Relaxed structures: CuAu(101) on HfSiO4(101) (zircon structure)

The metal film is strained to fit the substrate, and the learned potential PET-MAD placed it. DFT then relaxed the substrate's upper half and the film's two nearest planes, with the rest of the film rigid.

The substrate's slab alone (12 Hf, 48 O and 12 Si atoms), relaxed in r2SCAN+rVV10:
72
Lattice="5.5184 0 0 0.684 15.8336 0 0 0 27.5455" pbc="T T F"
O 4.933 0.012 5.5
O 1.772 3.197 5.501
O 3.321 5.29 5.5
O 5.679 8.475 5.501
O 1.71 10.568 5.5
O 4.067 13.753 5.501
Hf 0.787 1.461 5.626
Hf 4.694 6.739 5.626
Hf 3.083 12.017 5.626
O 4.683 2.662 5.895
O 3.071 7.94 5.895
O 1.46 13.218 5.895
Si 2.073 4.594 6.246
Si 0.461 9.872 6.246
Si 4.369 15.15 6.246
O 2.343 0.309 6.289
O 0.731 5.587 6.289
O 4.638 10.865 6.289
Si 4.738 2.62 7.476
Si 3.127 7.898 7.476
Si 1.516 13.176 7.476
O 0.556 1.631 7.64
O 4.463 6.909 7.64
O 2.851 12.187 7.64
O 2.191 4.507 7.919
O 0.579 9.785 7.919
O 4.486 15.063 7.919
O 3.47 2.039 8.279
O 4.924 4.003 8.279
O 1.858 7.317 8.279
O 3.313 9.281 8.279
O 5.765 12.595 8.279
O 1.701 14.559 8.279
Hf 2.064 0.515 8.593
Hf 0.452 5.793 8.593
Hf 4.359 11.071 8.593
Hf 3.125 3.814 9.654
Hf 1.514 9.092 9.654
Hf 5.421 14.37 9.654
O 0.3 0.299 9.977
O 1.755 2.265 9.977
O 4.207 5.577 9.977
O 5.662 7.543 9.977
O 2.595 10.855 9.977
O 4.05 12.821 9.977
O 1.421 5.075 10.364
O 5.328 10.353 10.364
O 3.717 15.631 10.364
O 4.656 2.681 10.62
O 3.045 7.959 10.62
O 1.433 13.237 10.62
Si 0.475 1.691 10.771
Si 4.382 6.969 10.771
Si 2.771 12.246 10.771
O 2.875 3.998 11.986
Si 1.54 4.987 12.047
O 1.264 9.276 11.986
Si 5.446 10.265 12.047
O 5.171 14.554 11.986
Si 3.835 15.543 12.047
O 0.538 1.644 12.353
O 4.445 6.921 12.353
O 2.834 12.199 12.353
Hf 4.435 2.844 12.629
Hf 2.824 8.122 12.629
Hf 1.212 13.4 12.629
O 3.449 1.109 12.782
O 0.287 4.293 12.782
O 1.838 6.387 12.782
O 4.194 9.571 12.782
O 5.745 11.665 12.782
O 2.583 14.849 12.782

The strained film alone (28 Au and 28 Cu atoms), relaxed in r2SCAN+rVV10:
56
Lattice="5.5184 0 0 0.684 15.8336 0 0 0 27.5455" pbc="T T F"
Au 3.502 1.444 14.948
Au 2.023 3.706 14.948
Au 0.544 5.968 14.948
Au 4.583 8.23 14.948
Au 3.104 10.492 14.948
Au 1.626 12.754 14.948
Au 5.665 15.016 14.948
Cu 0.788 1.445 15.03
Cu 4.828 3.707 15.03
Cu 3.349 5.969 15.03
Cu 1.87 8.231 15.03
Cu 5.909 10.493 15.03
Cu 4.43 12.755 15.03
Cu 2.951 15.017 15.03
Cu 3.82 0.028 17.211
Cu 2.341 2.29 17.211
Cu 0.862 4.552 17.211
Cu 4.902 6.814 17.211
Cu 3.423 9.076 17.211
Cu 1.944 11.338 17.211
Cu 5.983 13.6 17.211
Au 1.061 0.024 17.271
Au 5.101 2.286 17.271
Au 3.622 4.548 17.271
Au 2.143 6.81 17.271
Au 0.664 9.072 17.271
Au 4.703 11.334 17.271
Au 3.224 13.596 17.271
Au 2.724 0.94 19.49
Cu 5.483 0.94 19.49
Au 1.245 3.202 19.49
Cu 4.004 3.201 19.49
Cu 2.525 5.463 19.49
Au 5.284 5.463 19.49
Cu 1.046 7.725 19.49
Au 3.805 7.725 19.49
Au 2.326 9.987 19.49
Cu 5.085 9.987 19.49
Au 0.847 12.249 19.49
Cu 3.606 12.249 19.49
Cu 2.127 14.511 19.49
Au 4.886 14.511 19.49
Cu 1.554 1.829 21.706
Au 4.313 1.829 21.706
Au 2.834 4.091 21.706
Cu 5.593 4.091 21.706
Au 1.355 6.353 21.706
Cu 4.114 6.353 21.706
Cu 2.635 8.615 21.706
Au 5.394 8.615 21.706
Cu 1.156 10.877 21.706
Au 3.915 10.877 21.706
Au 2.436 13.139 21.706
Cu 5.196 13.139 21.706
Au 0.957 15.401 21.706
Cu 3.716 15.401 21.706
